Relaxed crystal structures

Mg(NO3)2 (Pa-3), relaxed in HSE06:
{"group": "Pa-3", "cell": {"a": 7.598}, "sites": [["Mg", "4a", 0, 0, 0], ["N", "8c", 0.3244, 0.3244, 0.3244], ["O", "24d", 0.0631, 0.7072, 0.329]]}

Li2CeN2 (P-3m1), relaxed in HSE06:
{"group": "P-3m1", "cell": {"a": 3.545, "c": 5.412}, "sites": [["Li", "2d", "1/3", "2/3", 0.396], ["Ce", "1a", 0, 0, 0], ["N", "2d", "1/3", "2/3", 0.7747]]}

Zn2AlO2N (P63mc), relaxed in HSE06:
{"group": "P6_3mc", "cell": {"a": 3.17, "c": 15.568}, "sites": [["Al", "2b", "1/3", "2/3", 0], ["O", "2b", "1/3", "2/3", 0.1176], ["Zn", "2b", "1/3", "2/3", 0.3404], ["N", "2b", "1/3", "2/3", 0.4689], ["Zn", "2b", "1/3", "2/3", 0.6662], ["O", "2b", "1/3", "2/3", 0.7898]]}
